Relaxed crystal structures

Ba3Sb2P (P-62m), relaxed in HSE06:
{"group": "P-62m", "cell": {"a": 9.007, "c": 6.772}, "sites": [["Ba", "3f", 0.2916, 0, 0], ["Ba", "3g", 0.6639, 0, 0.5], ["Sb", "4h", "1/3", "2/3", 0.2123], ["P", "2e", 0, 0, 0.3308]]}
